Relaxed structures from a DFT study of Hf on In's site next to a vacancy of Zn in InGaZnO4 (P2/m); Ga and Zn ordered in rows, on the In site with 6 O at a mean 2.19 Å

They can include metastable forms, forms that only their symmetry keeps from distorting, and reference structures, such as a clean host or a free molecule. Many lattices were held, and may come from another functional. Learned potentials proposed many of the starting structures, and made any amorphous part.

A supercell with the defect (24 Ga, 1 Hf, 23 In, 96 O and 23 Zn atoms, net moment 1 μB), relaxed in HSE06:
167
Lattice="-6.6269 -7.6318 8.5523 -6.6422 7.5823 -8.6074 -3.3892 -9.5682 -8.6349" pbc="T T T"
O -9.948 -1.946 -14.918
O -13.341 -5.785 -12.825
O -6.69 -5.79 -12.817
O -8.329 -2.918 -12.814
O -9.991 -0.051 -12.821
O -10.005 -5.784 -12.713
O -11.657 -2.92 -12.732
O -8.332 2.77 -12.625
In -9.984 -1.964 -11.764
In -11.683 -4.833 -11.739
In -8.345 -4.833 -11.748
In -6.696 -1.962 -11.61
In -8.349 0.87 -11.586
O -11.69 -6.718 -10.676
O -6.727 -3.914 -10.671
O -8.363 -6.71 -10.561
O -10.012 -3.874 -10.649
O -8.392 -1.05 -10.629
Ga -10.017 -3.82 -8.773
Ga -15.001 -6.762 -8.65
Zn -11.676 -6.728 -8.688
Zn -5.036 -6.724 -8.69
Zn -13.3 -3.872 -8.679
Zn -6.691 -3.864 -8.684
Ga -6.727 -9.577 -8.613
Ga -8.391 -6.709 -8.62
Ga -5.021 -1.014 -8.581
Ga -6.675 1.853 -8.559
O -13.389 -7.748 -8.516
O -10.107 -2.002 -8.475
Zn -8.363 -1.019 -8.525
O -6.773 -7.686 -8.412
O -8.465 -4.806 -8.386
O -6.605 -1.948 -8.356
O -8.286 0.962 -8.356
O -6.692 3.758 -8.429
O -9.976 -7.653 -8.315
O -11.539 -4.766 -8.257
O -4.974 -4.788 -8.299
O -13.369 -9.619 -6.496
O -6.745 -9.602 -6.477
O -15.017 -6.783 -6.527
O -8.403 -6.727 -6.473
O -6.695 1.864 -6.455
O -8.344 4.701 -6.457
O -9.963 -9.549 -6.364
O -11.637 -6.715 -6.365
O -10.068 -3.987 -6.357
O -13.292 -3.866 -6.388
O -3.395 -3.877 -6.431
O -5.036 -1.03 -6.441
O -8.145 -0.892 -6.403
O -4.956 -6.676 -6.345
O -6.607 -3.811 -6.35
O -9.891 1.897 -6.342
O -4.916 4.776 -6.288
Ga -14.959 -10.544 -6.221
Ga -8.351 -10.525 -6.177
Ga -9.995 -7.665 -6.158
Ga -3.347 -7.658 -6.16
Ga -5.001 -4.787 -6.151
Zn -11.687 -10.534 -6.087
Zn -5.019 -10.505 -6.113
Zn -13.339 -7.723 -6.056
Zn -6.692 -7.656 -6.104
Ga -11.727 -4.853 -6.091
Ga -6.663 -1.918 -6.116
Ga -8.287 0.906 -6.11
Zn -4.999 0.914 -6.055
Zn -6.624 3.791 -6.066
Zn -8.283 -4.804 -6.033
Zn -3.354 -1.942 -6.02
O -11.845 -0.986 -5.738
O -8.355 -10.532 -4.228
O -9.992 -7.671 -4.217
O -11.677 -4.832 -4.188
O -5.022 -4.785 -4.207
O -6.647 -1.952 -4.177
O -8.298 0.941 -4.171
O -9.995 -13.379 -4.115
O -11.65 -10.525 -4.098
O -13.305 -7.678 -4.077
O -6.681 -7.638 -4.119
O -8.294 -4.807 -4.062
O -4.965 0.942 -4.061
O -11.561 0.987 -4.073
O -9.922 -1.983 -4.05
O -3.333 -1.922 -4.037
Hf -11.642 -1.053 -3.62
In -6.695 -9.573 -3.153
In -11.666 -12.45 -3.117
In -8.347 -12.429 -3.088
In -10 -9.581 -3.093
In -11.648 -6.736 -3.085
In -8.329 -6.717 -3.061
In -5.02 -6.688 -3.15
In -9.973 -3.851 -3.062
In -8.317 -1 -3.103
In -5.006 -0.98 -3.058
In -6.638 1.881 -3.056
In -3.322 1.887 -3.057
In -13.336 -3.908 -3.009
In -6.662 -3.848 -3.048
In -3.361 -3.844 -3.046
In -1.703 -0.983 -2.999
In -9.94 1.877 -3.022
O -11.683 -2.8 -2.205
O -11.691 -14.381 -2.122
O -6.686 -11.46 -2.065
O -8.331 -8.646 -2.078
O -5.032 -8.6 -2.06
O -10.008 -5.769 -2.082
O -10.041 -0.083 -2.056
O -6.677 -0.037 -2.066
O -8.364 -14.319 -1.983
O -10 -11.49 -1.989
O -11.627 -8.628 -1.981
O -13.282 -5.789 -1.957
O -3.421 -5.766 -2.049
O -5.024 -2.898 -2.049
O -6.637 -5.778 -1.938
O -8.296 -2.91 -1.943
O -1.73 -2.89 -1.889
O -3.333 -0.004 -1.919
Ga -4.985 -8.62 -0.201
Zn -11.624 -2.866 -0.219
Zn -8.308 -8.627 -0.083
Zn -9.979 -5.761 -0.089
Zn -3.344 -5.734 -0.065
Zn -5 -2.88 -0.07
Ga -9.987 -0.057 -0.123
Zn -6.656 -0.023 -0.082
Ga -9.999 -11.493 -0.046
Ga -6.667 -5.773 0.005
Ga -8.322 -2.899 -0.013
Ga -1.691 -2.874 0.039
O -8.382 -12.455 0.145
O -10.025 -9.618 0.146
O -8.378 -1.009 0.147
O -9.957 -15.299 0.221
O -11.686 -6.76 0.172
O -6.707 -3.886 0.191
O -1.701 -0.967 0.185
O -5.052 -6.811 0.27
O -8.269 -6.69 0.275
O -9.945 -3.808 0.256
O -3.301 -3.797 0.331
O -11.568 -0.966 0.291
O -4.941 -0.937 0.312
O -6.519 -9.482 0.388
O -6.695 -5.765 2.135
O -8.343 -2.902 2.121
O -8.284 -8.583 2.226
O -9.895 -5.716 2.229
O -4.921 -2.835 2.275
Ga -9.943 -3.832 2.422
Ga -6.677 -9.556 2.454
Ga -8.288 -6.699 2.453
Zn -4.955 -6.685 2.48
Zn -6.639 -3.829 2.537
Ga -3.305 -3.81 2.47
Zn -8.35 -12.445 2.557
O -6.787 -9.674 4.443
O -8.296 -6.712 4.39
In -6.625 -5.731 5.52
O -6.546 -7.729 6.373
Zn -6.593 -7.653 8.364
